Relaxed point defects in Al2SnO5 (Cmcm)

Each is one defect in a periodic cell, named by the atoms that it adds and removes. Nearby atoms may have rearranged, and its site needn't be the most stable one. Unless it was free, the lattice is the bulk crystal's, which may come from another functional.

Nb in place of one Al atom (Al19NbO50Sn10, charge +1, atomic moments summing to 0.9 μB), relaxed in r2SCAN:
80
Lattice="0 -9.5708 0 0 0 10.0575 -9.0923 -4.7854 0" pbc="T T T"
Al -7.271 -8.29 0.534
Al -3.712 -8.268 0.54
Al -5.382 -3.482 0.54
Al -1.822 -3.505 0.533
Nb -0.001 -8.308 0.555
O 0 -3.059 0.634
O -7.2 -12.544 0.669
O -5.481 -7.753 0.666
O -1.893 -7.761 0.668
O -3.612 -2.969 0.667
O -7.278 -10.02 1.075
O -3.627 -9.984 1.106
O -9.09 -5.399 1.073
O -5.466 -5.199 1.106
O -1.815 -5.236 1.074
O -5.441 -12.225 2.499
Sn -3.622 -11.349 2.526
O -7.261 -7.495 2.523
O -3.651 -7.44 2.498
Sn -5.469 -6.563 2.526
O -1.831 -2.711 2.522
Sn -7.231 -11.306 2.556
O -0.001 -7.359 2.627
Sn -1.863 -6.52 2.556
Sn 0 -1.906 2.56
O -3.636 -9.974 3.931
O -5.455 -5.189 3.931
O -0.001 -0.418 3.873
O -7.247 -9.956 3.952
O -1.845 -5.17 3.952
O -7.262 -12.524 4.368
O -5.448 -7.737 4.386
O -1.831 -7.738 4.369
O -3.644 -2.952 4.385
O 0 -2.984 4.394
Al -7.251 -8.253 4.527
Al -3.64 -8.262 4.512
Al -0.001 -8.256 4.455
Al -5.453 -3.476 4.511
Al -1.841 -3.468 4.527
Al 0 -1.286 5.528
Al -7.258 -10.858 5.572
Al -3.642 -10.862 5.565
Al -5.45 -6.076 5.564
Al -1.835 -6.073 5.572
O -5.455 -11.377 5.695
O -7.283 -6.592 5.682
O -3.637 -6.591 5.696
O 0 -6.574 5.691
O -1.809 -1.806 5.682
O -7.26 -9.149 6.146
O -3.634 -9.149 6.136
O 0 -9.143 6.086
O -5.46 -4.364 6.135
O -1.832 -4.363 6.146
Sn -7.259 -7.769 7.536
Sn -3.655 -7.782 7.544
Sn 0.001 -7.752 7.472
O -5.457 -6.879 7.536
Sn -5.436 -2.997 7.543
Sn -1.834 -2.983 7.536
O -3.635 -2.094 7.536
O -7.256 -11.693 7.562
O -1.835 -6.907 7.562
O 0 -2.148 7.575
O 0 -9.238 8.849
O -7.223 -9.136 8.946
O -1.87 -4.351 8.945
O -3.651 -9.146 8.965
O -5.442 -4.36 8.965
O 0 -6.539 9.302
O -5.436 -11.386 9.402
O -7.272 -6.602 9.393
O -3.657 -6.601 9.401
O -1.82 -1.816 9.394
Al -3.626 -10.864 9.525
Al -7.233 -10.838 9.46
Al -5.466 -6.079 9.524
Al -1.86 -6.053 9.458
Al 0 -1.433 9.458

Ta in place of one Al atom (Al19O50Sn10Ta, charge +2), loosely relaxed in r2SCAN:
80
Lattice="0 -9.5708 0 0 0 10.0575 -9.0923 -4.7854 0" pbc="T T T"
Al -7.271 -8.285 0.539
Al -3.72 -8.277 0.54
Al -5.373 -3.492 0.54
Al -1.822 -3.498 0.539
Ta -0.001 -8.283 0.571
O -7.222 -12.577 0.671
O -5.486 -7.758 0.66
O -1.872 -7.791 0.668
O -3.607 -2.972 0.659
O 0 -3.005 0.659
O -7.287 -10.028 1.072
O -3.628 -9.989 1.104
O -5.464 -5.204 1.104
O -1.805 -5.242 1.071
O 0.001 -0.525 1.083
O -5.445 -12.23 2.481
Sn -3.627 -11.348 2.523
O -7.263 -7.481 2.512
O -3.646 -7.445 2.481
O -0.001 -7.382 2.486
Sn -5.463 -6.563 2.523
O -1.829 -2.697 2.512
Sn -7.219 -11.296 2.563
Sn -1.874 -6.51 2.564
Sn -0.002 -1.904 2.555
O -3.649 -9.979 3.929
O -5.443 -5.194 3.929
O 0.001 -0.425 3.865
O -7.274 -9.947 3.955
O -1.817 -5.161 3.956
O -7.285 -12.525 4.337
O -1.808 -7.739 4.338
O -5.443 -7.738 4.379
O -3.65 -2.953 4.38
O 0.001 -2.976 4.393
Al -3.637 -8.271 4.507
Al -0.001 -8.283 4.471
Al -7.248 -8.245 4.537
Al -5.456 -3.485 4.507
Al -1.843 -3.458 4.538
Al 0 -1.309 5.529
Al -3.649 -10.864 5.563
Al -7.265 -10.846 5.574
Al -5.444 -6.078 5.563
Al -1.828 -6.06 5.575
O -5.474 -11.386 5.698
O -7.277 -6.596 5.681
O -3.618 -6.6 5.698
O 0 -6.592 5.691
O -1.816 -1.81 5.682
O -3.614 -9.151 6.133
O -0.001 -9.165 6.093
O -5.479 -4.366 6.132
O -7.26 -9.147 6.153
O -1.833 -4.361 6.154
Sn -7.257 -7.763 7.537
Sn -3.652 -7.789 7.543
Sn 0.001 -7.768 7.456
O -5.451 -6.882 7.546
Sn -5.444 -3.003 7.543
Sn -1.833 -2.976 7.537
O -3.641 -2.098 7.547
O -7.278 -11.695 7.591
O -9.091 -6.916 7.571
O -1.816 -6.911 7.592
O 0 -9.209 8.891
O -7.277 -9.131 8.95
O -1.817 -4.345 8.95
O -3.651 -9.147 8.964
O -5.442 -4.361 8.963
O -5.443 -11.392 9.411
O -7.28 -6.591 9.398
O -3.65 -6.606 9.411
O 0 -6.619 9.378
O -1.812 -1.805 9.398
Al 0 -1.433 9.441
Al -3.627 -10.866 9.522
Al -7.213 -10.83 9.455
Al -5.466 -6.08 9.521
Al -1.88 -6.044 9.454

Ta in place of one Al atom (Al19O50Sn10Ta), loosely relaxed in r2SCAN:
80
Lattice="0 -9.5708 0 0 0 10.0575 -9.0923 -4.7854 0" pbc="T T T"
Al -3.704 -8.283 0.515
Ta -0.005 -8.288 0.544
Al -1.838 -3.528 0.516
Al -7.262 -8.262 0.6
O -5.479 -7.727 0.633
Al -5.387 -3.482 0.559
O -9.086 -7.797 0.655
O -1.885 -7.787 0.7
O -3.609 -2.994 0.674
O -7.227 -12.772 0.854
O -1.801 -5.258 1.042
O -7.249 -10.025 1.079
O -3.62 -9.993 1.099
O -5.366 -5.214 1.093
O -0.029 -0.56 1.102
O -5.414 -12.206 2.499
Sn -3.604 -11.357 2.519
O -7.251 -7.479 2.514
O -3.665 -7.462 2.48
O -0.042 -7.362 2.494
Sn -5.449 -6.545 2.521
Sn -1.892 -6.511 2.549
O -1.824 -2.739 2.486
Sn -0.014 -1.916 2.533
Sn -7.232 -11.336 2.572
O -0.033 -0.445 3.814
O -3.61 -9.983 3.924
O -5.362 -5.201 3.93
O -7.25 -9.942 3.954
O -1.781 -5.193 3.97
O -7.291 -12.69 4.193
O -1.829 -7.739 4.307
O -3.626 -2.983 4.348
Al -0.023 -8.282 4.426
O -5.438 -7.712 4.4
O -0.008 -2.966 4.378
Al -3.622 -8.278 4.521
Al -7.25 -8.207 4.482
Al -5.463 -3.47 4.469
Al -1.852 -3.508 4.554
O -5.507 -11.403 5.517
Al -0.064 -1.308 5.476
O -8.983 -11.412 5.592
Al -3.7 -10.895 5.552
Al -5.395 -6.062 5.584
Al -1.707 -6.127 5.627
Al -7.239 -10.691 5.674
O -3.555 -6.62 5.723
O -7.294 -6.472 5.683
O -1.87 -1.875 5.688
O -0.348 -9.215 5.981
O -3.676 -9.178 6.135
O -7.318 -8.967 6.108
O -5.374 -4.345 6.111
O -1.776 -4.401 6.169
Sn -8.68 -12.843 7.388
O -6.976 -11.028 7.541
Sn -3.529 -7.797 7.538
Sn -7.263 -7.627 7.534
O -5.392 -6.881 7.529
Sn -5.661 -3.009 7.537
Sn -1.911 -2.989 7.533
O -3.768 -2.146 7.549
O -1.633 -6.994 7.585
O -0.059 -2.121 7.591
O -1.779 -4.374 8.928
O -0.302 -9.26 8.976
O -3.699 -9.176 8.951
O -7.302 -8.948 8.995
O -5.362 -4.343 8.968
Al -7.189 -10.658 9.361
O -3.587 -6.627 9.37
O -7.285 -6.45 9.368
Al -1.765 -6.091 9.386
O -1.871 -1.869 9.4
O -8.97 -11.381 9.497
Al -3.689 -10.902 9.524
Al -5.421 -6.062 9.492
Al -0.054 -1.434 9.465
O -5.507 -11.421 9.571

Ta in place of one Al atom (Al19O50Sn10Ta, charge +1, atomic moments summing to 0.8 μB), loosely relaxed in r2SCAN:
80
Lattice="0 -9.5708 0 0 0 10.0575 -9.0923 -4.7854 0" pbc="T T T"
Al -7.271 -8.299 0.539
Al -3.709 -8.276 0.544
Al -5.385 -3.491 0.544
Al -1.821 -3.513 0.54
Ta -0.002 -8.301 0.562
O 0.001 -3.055 0.631
O -7.208 -12.58 0.689
O -5.482 -7.763 0.659
O -1.886 -7.794 0.682
O -3.612 -2.979 0.663
O -7.275 -10.035 1.072
O -3.637 -9.995 1.107
O -9.089 -5.383 1.078
O -1.816 -5.25 1.072
O -5.454 -5.21 1.107
O -5.436 -12.235 2.503
Sn -3.621 -11.358 2.528
O -7.26 -7.509 2.522
O -3.656 -7.452 2.499
Sn -5.468 -6.572 2.528
O -1.831 -2.724 2.518
Sn -7.227 -11.319 2.556
O -0.003 -7.378 2.607
Sn -1.869 -6.531 2.558
Sn 0 -1.907 2.557
O -3.635 -9.983 3.934
O -5.454 -5.198 3.934
O -0.003 -0.423 3.876
O -7.253 -9.965 3.952
O -1.84 -5.179 3.954
O -7.265 -12.536 4.361
O -5.449 -7.745 4.393
O -1.83 -7.749 4.366
O -3.641 -2.96 4.39
O -0.001 -2.985 4.399
Al -7.252 -8.262 4.527
Al -3.641 -8.27 4.514
Al -0.001 -8.267 4.459
Al -5.452 -3.483 4.511
Al -1.84 -3.476 4.529
Al 0 -1.297 5.523
Al -7.258 -10.861 5.575
Al -3.643 -10.872 5.566
Al -5.449 -6.086 5.566
Al -1.834 -6.076 5.576
O -5.459 -11.388 5.692
O -7.282 -6.598 5.687
O -3.634 -6.601 5.697
O 0.001 -6.587 5.687
O -1.81 -1.814 5.688
O -7.264 -9.153 6.148
O -3.63 -9.158 6.139
O 0.001 -9.157 6.087
O -5.465 -4.372 6.137
O -1.829 -4.368 6.15
Sn -9.091 -12.55 7.469
Sn -7.257 -7.77 7.538
Sn -3.654 -7.79 7.547
O -5.453 -6.887 7.542
Sn -5.438 -3.006 7.546
Sn -1.836 -2.985 7.54
O -3.64 -2.102 7.542
O -7.256 -11.685 7.569
O -1.834 -6.9 7.569
O -0.001 -2.148 7.585
O 0 -9.223 8.875
O -7.24 -9.14 8.947
O -1.853 -4.355 8.948
O -3.655 -9.155 8.967
O -5.44 -4.37 8.967
O -9.09 -11.364 9.335
O -5.444 -11.399 9.412
O -7.271 -6.601 9.393
O -3.649 -6.613 9.409
O -1.821 -1.816 9.395
Al -3.63 -10.875 9.528
Al -7.231 -10.842 9.454
Al -5.464 -6.09 9.527
Al -1.862 -6.058 9.454
Al 0.001 -1.434 9.465

W in place of one Al atom (Al19O50Sn10W, charge +3), loosely relaxed in r2SCAN:
80
Lattice="0 -9.5708 0 0 0 10.0575 -9.0923 -4.7854 0" pbc="T T T"
Al -7.277 -8.283 0.548
Al -3.743 -8.285 0.547
Al -5.35 -3.499 0.547
Al -1.816 -3.498 0.547
W -0.001 -8.283 0.561
O -7.279 -12.662 0.67
O -1.814 -7.881 0.665
O -5.503 -7.762 0.654
O -3.589 -2.976 0.653
O -0.001 -2.961 0.673
O -7.303 -10.046 1.053
O -3.625 -9.994 1.105
O -1.789 -5.262 1.053
O -5.465 -5.208 1.105
O 0 -0.454 1.095
O -5.463 -12.228 2.422
O -3.629 -7.443 2.421
O -0.001 -7.365 2.378
Sn -3.635 -11.351 2.523
O -7.263 -7.482 2.515
Sn -5.459 -6.565 2.522
O -1.828 -2.697 2.516
Sn -7.22 -11.279 2.569
Sn -9.09 -6.698 2.576
Sn -1.873 -6.494 2.57
O -3.666 -9.98 3.929
O -5.426 -5.194 3.928
O -0.001 -0.426 3.866
O -7.285 -9.934 3.956
O -1.807 -5.149 3.958
O -7.304 -12.523 4.309
O -1.79 -7.738 4.311
O -5.422 -7.734 4.369
O 0 -2.972 4.409
O -3.671 -2.949 4.37
Al -3.625 -8.281 4.517
Al -0.001 -8.302 4.494
Al -7.237 -8.233 4.541
Al -5.468 -3.494 4.516
Al -1.856 -3.448 4.543
Al 0 -1.325 5.537
Al -3.664 -10.864 5.561
Al -7.266 -10.827 5.57
Al -5.429 -6.078 5.56
Al -1.826 -6.041 5.572
O -5.493 -11.394 5.703
O -7.263 -6.596 5.68
O -3.599 -6.609 5.703
O 0 -6.592 5.697
O -1.829 -1.81 5.681
O -3.595 -9.156 6.137
O -0.001 -9.178 6.108
O -5.499 -4.37 6.136
O -7.243 -9.138 6.157
O -1.849 -4.353 6.159
Sn 0 -7.763 7.444
Sn -7.249 -7.745 7.533
Sn -5.448 -3.014 7.549
Sn -1.842 -2.96 7.534
O -7.288 -11.69 7.625
Sn -3.645 -7.8 7.55
O -5.435 -6.877 7.566
O -1.806 -6.906 7.626
O -3.656 -2.092 7.566
O 0 -2.114 7.561
O 0 -9.186 8.92
O -7.314 -9.108 8.949
O -1.781 -4.324 8.949
O -3.669 -9.154 8.97
O -5.423 -4.367 8.97
O -9.091 -11.44 9.427
O -5.468 -11.412 9.446
Al -7.208 -10.801 9.424
O -7.287 -6.567 9.393
O -3.625 -6.627 9.445
Al -1.885 -6.017 9.423
O -1.805 -1.781 9.393
Al 0 -1.446 9.416
Al -3.631 -10.872 9.525
Al -5.462 -6.085 9.524

W in place of one Al atom (Al19O50Sn10W, charge +1, atomic moments summing to 1.9 μB), relaxed in r2SCAN:
80
Lattice="0 -9.5708 0 0 0 10.0575 -9.0923 -4.7854 0" pbc="T T T"
Al -7.27 -8.283 0.528
Al -3.704 -8.259 0.539
Al -5.39 -3.474 0.539
Al -1.822 -3.498 0.528
O -7.214 -12.5 0.649
W -0.001 -8.308 0.571
O -1.879 -7.713 0.642
O 0 -3.03 0.645
O -5.481 -7.75 0.663
O -3.613 -2.965 0.663
O -7.269 -10.001 1.085
O -3.603 -9.976 1.105
O -9.089 -5.36 1.066
O -5.488 -5.191 1.105
O -1.824 -5.216 1.085
O -5.44 -12.226 2.49
Sn -7.233 -11.312 2.546
Sn -3.626 -11.345 2.524
O -7.261 -7.482 2.528
O -3.651 -7.441 2.486
Sn -5.465 -6.56 2.524
Sn -1.861 -6.525 2.547
O -1.831 -2.697 2.526
O -0.002 -7.391 2.558
Sn 0 -1.895 2.556
O -7.261 -9.963 3.947
O -3.642 -9.976 3.934
O -5.449 -5.191 3.934
O -1.832 -5.177 3.948
O -0.002 -0.42 3.878
O -7.271 -12.529 4.359
O -5.444 -7.74 4.384
O -1.823 -7.743 4.36
O -3.647 -2.954 4.385
O -0.001 -2.985 4.39
Al -7.252 -8.256 4.521
Al -3.638 -8.266 4.515
Al -0.001 -8.269 4.468
Al -5.454 -3.479 4.513
Al -1.84 -3.471 4.522
Al 0 -1.297 5.534
Al -7.267 -10.863 5.568
Al -3.643 -10.866 5.568
Al -5.449 -6.08 5.567
Al -1.826 -6.078 5.57
O -5.464 -11.381 5.696
O -7.281 -6.598 5.681
O -3.629 -6.596 5.697
O 0 -6.589 5.693
O -1.811 -1.812 5.682
O -7.262 -9.154 6.14
O -3.629 -9.151 6.14
O 0.001 -9.154 6.097
O -5.464 -4.365 6.138
O -1.83 -4.368 6.141
Sn -7.257 -7.78 7.533
Sn -3.651 -7.777 7.546
Sn 0 -7.771 7.494
O -5.459 -6.884 7.531
Sn -5.442 -2.993 7.545
Sn -1.835 -2.994 7.534
O -3.635 -2.099 7.533
O -7.267 -11.694 7.573
O -1.824 -6.909 7.573
O 0 -2.149 7.567
O -0.002 -9.243 8.87
O -7.249 -9.146 8.946
O -1.843 -4.36 8.947
O -3.646 -9.14 8.966
O -5.449 -4.355 8.966
O -5.427 -11.376 9.401
O -7.274 -6.606 9.389
O -3.667 -6.59 9.399
O 0.001 -6.579 9.363
O -1.818 -1.821 9.391
Al 0.001 -1.426 9.445
Al -7.233 -10.85 9.484
Al -3.622 -10.86 9.523
Al -5.472 -6.074 9.523
Al -1.86 -6.065 9.484

W in place of one Al atom (Al19O50Sn10W, charge -1), loosely relaxed in r2SCAN:
80
Lattice="0 -9.5708 0 0 0 10.0575 -9.0923 -4.7854 0" pbc="T T T"
O -7.11 -12.595 0.085
Al -7.24 -8.277 0.503
Al -3.622 -8.202 0.545
Al -5.359 -3.457 0.485
O -5.455 -7.7 0.626
O -1.793 -7.654 0.601
Al -1.799 -3.45 0.558
O -9.07 -7.77 0.678
O -3.599 -2.914 0.666
W -8.889 -12.917 0.768
O -6.982 -9.972 1.005
O -3.566 -9.931 1.134
O -5.501 -5.161 1.071
O -1.836 -5.158 1.123
O -8.999 -5.247 1.178
O -5.53 -12.201 2.421
Sn -7.482 -11.362 2.421
Sn -3.699 -11.333 2.536
O -7.244 -7.483 2.544
O -3.642 -7.418 2.467
Sn -5.459 -6.546 2.486
Sn -1.835 -6.546 2.522
O -1.848 -2.652 2.533
Sn -9.086 -6.648 2.615
O -0.529 -7.974 2.764
O -7.263 -10.016 3.883
O -5.486 -5.174 3.901
O -3.634 -9.967 3.962
O -9.038 -5.288 4.029
O -1.86 -5.223 3.96
O -3.683 -2.976 4.342
O -7.359 -12.544 4.435
O -9.084 -7.85 4.385
O -5.446 -7.73 4.371
Al -7.249 -8.315 4.46
Al -0.103 -8.324 4.541
Al -1.854 -3.487 4.505
Al -5.549 -3.443 4.47
Al -3.676 -8.275 4.594
O -1.939 -7.754 4.688
Al -7.299 -10.906 5.523
Al -5.481 -6.043 5.533
O -5.467 -11.383 5.641
Al -3.649 -10.881 5.581
Al -9.091 -6.1 5.64
Al -1.857 -6.117 5.619
O -1.812 -1.833 5.64
O -7.261 -6.597 5.714
O -0.024 -6.56 5.738
O -3.725 -6.531 5.791
O -7.24 -9.165 6.097
O -1.861 -4.376 6.138
O -5.533 -4.346 6.11
O -3.773 -9.165 6.198
O -0.036 -9.163 6.204
O -3.592 -2.113 7.42
O -7.237 -11.657 7.512
Sn -7.265 -7.768 7.499
Sn -5.42 -2.973 7.517
Sn -1.817 -3.003 7.536
O -0.008 -2.12 7.504
Sn -9.08 -12.519 7.567
Sn -3.645 -7.742 7.57
O -1.832 -6.863 7.591
O -5.47 -6.896 7.653
O -7.288 -9.108 8.905
O -5.209 -4.354 8.912
O -3.557 -9.105 8.985
O -0.018 -9.131 8.998
O -1.81 -4.33 8.979
O -5.311 -11.285 9.269
O -9.045 -11.268 9.375
Al -7.143 -10.825 9.419
O -3.628 -6.566 9.436
O -7.293 -6.548 9.384
O -1.784 -1.783 9.403
Al -9.067 -6.067 9.548
Al -5.448 -6.063 9.491
Al -1.809 -6.054 9.526
Al -3.568 -10.801 9.56

W in place of one Al atom (Al19O50Sn10W, atomic moments summing to 0.9 μB), loosely relaxed in r2SCAN:
80
Lattice="0 -9.5708 0 0 0 10.0575 -9.0923 -4.7854 0" pbc="T T T"
O -7.122 -12.637 0.112
Al -7.245 -8.274 0.497
Al -3.646 -8.217 0.544
Al -5.351 -3.47 0.479
O -5.465 -7.711 0.624
O -1.78 -7.67 0.592
Al -1.799 -3.458 0.574
O -9.071 -7.751 0.692
O -3.595 -2.928 0.678
W -8.931 -12.924 0.754
O -7.011 -9.977 1.001
O -3.569 -9.94 1.132
O -5.495 -5.171 1.07
O -1.799 -5.182 1.138
O -8.942 -5.238 1.159
O -5.531 -12.205 2.41
Sn -7.419 -11.328 2.436
O -3.652 -7.431 2.438
Sn -3.694 -11.334 2.535
O -7.252 -7.479 2.542
Sn -5.47 -6.545 2.485
O -1.839 -2.638 2.529
Sn -9.083 -6.646 2.596
Sn -1.885 -6.532 2.572
O -0.494 -7.931 2.715
O -7.273 -9.996 3.891
O -5.474 -5.178 3.901
O -3.641 -9.969 3.962
O -9.059 -5.275 4
O -1.856 -5.196 3.98
O -3.687 -2.97 4.338
O -7.363 -12.533 4.39
O -9.088 -7.823 4.386
O -5.44 -7.724 4.363
Al -7.252 -8.293 4.474
Al -0.096 -8.317 4.525
Al -5.541 -3.452 4.474
Al -1.854 -3.466 4.523
Al -3.681 -8.282 4.597
O -1.934 -7.724 4.62
Al -7.298 -10.888 5.525
Al -5.477 -6.045 5.537
Al -3.654 -10.877 5.585
Al -1.855 -6.096 5.629
O -1.818 -1.828 5.648
Al -0.003 -1.316 5.62
O -5.478 -11.389 5.65
O -7.264 -6.602 5.703
O -0.021 -6.57 5.741
O -3.71 -6.537 5.794
O -7.238 -9.16 6.102
O -5.552 -4.347 6.11
O -3.742 -9.161 6.199
O -0.042 -9.16 6.183
O -1.859 -4.364 6.155
O -3.602 -2.108 7.44
O -7.247 -11.661 7.535
Sn -7.263 -7.768 7.502
Sn -5.425 -2.982 7.523
O -0.007 -2.109 7.515
Sn -9.075 -12.531 7.559
Sn -3.638 -7.747 7.576
O -5.464 -6.9 7.646
O -1.813 -6.869 7.602
Sn -1.82 -2.997 7.553
O -7.314 -9.118 8.906
O -5.202 -4.364 8.908
O -3.567 -9.111 8.985
O -0.038 -9.13 8.992
O -1.794 -4.332 8.994
O -5.322 -11.309 9.293
O -9.043 -11.293 9.414
Al -7.14 -10.837 9.417
O -7.291 -6.556 9.377
O -3.621 -6.577 9.445
O -1.783 -1.785 9.41
Al -9.066 -6.089 9.51
Al -5.447 -6.068 9.49
Al -1.817 -6.052 9.525
Al -3.571 -10.809 9.557

W in place of one Al atom (Al19O50Sn10W, charge +2, atomic moments summing to 1 μB), loosely relaxed in r2SCAN:
80
Lattice="0 -9.5708 0 0 0 10.0575 -9.0923 -4.7854 0" pbc="T T T"
Al -7.275 -8.292 0.545
Al -3.723 -8.28 0.546
W -0.002 -8.303 0.536
Al -5.371 -3.494 0.546
Al -1.818 -3.507 0.545
O -7.273 -12.644 0.664
O -1.821 -7.864 0.66
O -5.494 -7.761 0.661
O -3.599 -2.976 0.661
O 0 -3.013 0.66
O -7.296 -10.046 1.058
O -3.63 -9.993 1.106
O -9.09 -5.334 1.08
O -1.795 -5.262 1.057
O -5.461 -5.208 1.106
O -5.465 -12.226 2.435
O -3.627 -7.44 2.434
Sn -3.639 -11.351 2.524
O -7.264 -7.484 2.524
O 0 -7.381 2.525
Sn -5.454 -6.566 2.524
O -1.829 -2.699 2.524
Sn -7.238 -11.299 2.563
Sn -1.853 -6.513 2.564
Sn 0 -1.89 2.567
O -3.652 -9.975 3.928
O -5.439 -5.189 3.928
O -0.001 -0.421 3.882
O -7.265 -9.943 3.951
O -1.827 -5.157 3.952
O -7.279 -12.518 4.349
O -5.43 -7.735 4.368
O -1.815 -7.733 4.351
O 0 -2.969 4.404
O -3.662 -2.95 4.368
Al -3.63 -8.272 4.518
Al -0.001 -8.276 4.461
Al -7.245 -8.239 4.529
Al -5.463 -3.484 4.516
Al -1.846 -3.453 4.531
Al 0 -1.297 5.54
Al -3.656 -10.862 5.56
Al -7.256 -10.836 5.57
Al -5.437 -6.075 5.56
Al -1.836 -6.051 5.571
O -5.471 -11.386 5.7
O -7.267 -6.589 5.681
O -3.622 -6.601 5.701
O 0 -6.574 5.697
O -1.825 -1.803 5.682
O -3.615 -9.153 6.138
O -7.245 -9.137 6.15
O -0.001 -9.147 6.101
O -5.479 -4.366 6.136
O -1.847 -4.351 6.151
Sn -7.252 -7.747 7.532
Sn -0.001 -7.743 7.462
Sn -5.445 -3.009 7.55
Sn -1.839 -2.962 7.533
O -7.269 -11.681 7.592
Sn -3.649 -7.796 7.551
O -5.439 -6.876 7.56
O -1.826 -6.895 7.592
O -3.652 -2.092 7.559
O 0.001 -2.121 7.563
O 0 -9.203 8.894
O -7.271 -9.115 8.944
O -1.824 -4.33 8.944
O -3.666 -9.155 8.968
O -5.426 -4.368 8.968
O -5.466 -11.412 9.439
Al -7.231 -10.812 9.428
O -7.28 -6.585 9.392
O -3.626 -6.626 9.439
O 0 -6.583 9.357
Al -1.861 -6.027 9.427
O -1.813 -1.799 9.392
Al -3.632 -10.873 9.529
Al -5.46 -6.087 9.528
Al 0 -1.442 9.456

Pt in place of one Al atom (Al19O50PtSn10, charge +1), loosely relaxed in r2SCAN:
80
Lattice="0 -9.5708 0 0 0 10.0575 -9.0923 -4.7854 0" pbc="T T T"
Al -3.728 -8.314 0.511
Al -5.352 -3.527 0.521
Al -1.81 -3.497 0.533
Pt -9.089 -12.973 0.581
O -7.127 -12.547 0.626
Al -7.271 -8.278 0.552
O -1.959 -7.755 0.629
O -5.475 -7.761 0.675
O -3.599 -2.975 0.677
O 0 -3 0.676
O -7.208 -10.004 1.096
O -3.647 -10.004 1.108
O -5.427 -5.221 1.109
O -1.873 -5.216 1.09
O -0.001 -0.531 1.107
O -9.085 -12.121 2.447
Sn -3.618 -11.358 2.536
Sn -7.21 -11.328 2.537
O -7.266 -7.473 2.522
Sn -5.462 -6.573 2.536
Sn -1.868 -6.542 2.533
O -5.425 -12.251 2.551
O -3.654 -7.462 2.569
Sn -9.091 -6.63 2.571
O -1.82 -2.688 2.557
O -7.268 -9.968 3.94
O -3.639 -9.989 3.941
O -9.084 -5.198 3.928
O -5.451 -5.204 3.942
O -1.812 -5.183 3.937
O -7.299 -12.532 4.351
O -9.08 -7.764 4.387
O -5.453 -7.748 4.409
O -1.781 -7.743 4.356
O -3.637 -2.963 4.413
Al -9.086 -13.074 4.537
Al -7.26 -8.26 4.527
Al -3.629 -8.27 4.498
Al -5.454 -3.486 4.504
Al -1.821 -3.469 4.514
Al -7.267 -10.851 5.557
Al -3.633 -10.88 5.579
Al -9.085 -6.086 5.569
Al -5.453 -6.093 5.579
Al -1.814 -6.066 5.554
O -9.084 -11.382 5.719
O -5.481 -11.387 5.701
O -7.285 -6.599 5.698
O -3.606 -6.6 5.698
O -1.794 -1.813 5.691
O -7.282 -9.156 6.15
O -3.598 -9.153 6.13
O -5.489 -4.369 6.135
O -1.796 -4.368 6.14
O -9.084 -13.944 6.159
Sn -9.089 -12.535 7.523
Sn -7.268 -7.78 7.549
Sn -3.639 -7.789 7.54
O -5.456 -6.908 7.515
Sn -5.442 -3.003 7.544
Sn -1.812 -2.994 7.54
O -3.625 -2.124 7.503
O -7.271 -11.688 7.628
O -9.086 -6.9 7.588
O -1.812 -6.903 7.623
O -9.089 -13.96 8.919
O -3.678 -9.171 8.943
O -5.398 -4.382 8.948
O -7.269 -9.146 8.964
O -1.817 -4.363 8.952
O -5.397 -11.395 9.385
O -7.268 -6.6 9.406
O -3.682 -6.61 9.382
O -1.817 -1.819 9.398
O -9.088 -11.316 9.461
Al -7.183 -10.855 9.507
Al -3.614 -10.876 9.529
Al -9.089 -6.154 9.512
Al -5.467 -6.09 9.528
Al -1.898 -6.071 9.503

Pt in place of one Al atom (Al19O50PtSn10, charge +3, atomic moments summing to 1.8 μB), loosely relaxed in r2SCAN:
80
Lattice="0 -9.5708 0 0 0 10.0575 -9.0923 -4.7854 0" pbc="T T T"
Pt 0.001 -8.248 0.512
Al -5.331 -3.514 0.547
O -7.235 -12.668 0.58
Al -7.288 -8.29 0.551
Al -3.764 -8.297 0.551
O -1.856 -7.907 0.558
Al -1.805 -3.505 0.553
O -5.516 -7.774 0.671
O -3.579 -2.984 0.666
O 0 -2.976 0.682
O -7.278 -10.049 1.058
O -3.612 -10.002 1.107
O -1.819 -5.271 1.055
O -5.471 -5.218 1.103
O 0 -0.511 1.078
O -5.475 -12.232 2.403
O -3.614 -7.45 2.4
O -0.004 -7.366 2.378
Sn -3.639 -11.362 2.532
O -7.27 -7.474 2.54
Sn -5.453 -6.577 2.529
O -1.824 -2.693 2.537
Sn -7.235 -11.29 2.565
Sn -1.86 -6.502 2.57
Sn -0.001 -1.872 2.593
O -3.658 -9.982 3.931
O -7.281 -9.941 3.949
O -5.433 -5.196 3.926
O -0.002 -0.413 3.91
O -1.811 -5.154 3.953
O -7.306 -12.518 4.322
O -1.79 -7.731 4.326
O -5.416 -7.739 4.36
O -3.675 -2.954 4.362
O 0 -2.966 4.416
Al -3.622 -8.284 4.524
Al -0.002 -8.297 4.522
Al -7.247 -8.233 4.526
Al -5.472 -3.496 4.519
Al -1.844 -3.446 4.529
Al -3.659 -10.865 5.567
Al -7.261 -10.823 5.565
Al -5.434 -6.079 5.563
Al -1.831 -6.038 5.57
Al 0 -1.311 5.567
O -5.487 -11.396 5.7
O -7.26 -6.593 5.682
O -3.606 -6.611 5.7
O 0.001 -6.578 5.708
O -1.833 -1.806 5.685
O -3.598 -9.156 6.144
O -0.002 -9.158 6.145
O -7.238 -9.134 6.148
O -5.496 -4.37 6.138
O -1.853 -4.349 6.151
Sn -3.645 -7.793 7.549
Sn -7.256 -7.748 7.53
Sn 0 -7.724 7.47
Sn -5.446 -3.01 7.547
Sn -1.836 -2.963 7.533
O -7.273 -11.675 7.627
O -5.438 -6.881 7.562
O -1.821 -6.889 7.625
O -3.653 -2.095 7.565
O 0 -2.105 7.557
O -9.087 -13.976 8.891
O -7.303 -9.11 8.949
O -3.692 -9.163 8.968
O -5.393 -4.371 8.966
O -1.796 -4.325 8.951
O -5.446 -11.407 9.445
Al -7.199 -10.806 9.435
O -7.282 -6.574 9.39
O -3.648 -6.637 9.449
O -0.003 -6.568 9.427
Al -1.898 -6.022 9.431
O -1.806 -1.79 9.394
Al -3.616 -10.888 9.526
Al -9.091 -6.219 9.462
Al -5.472 -6.092 9.517
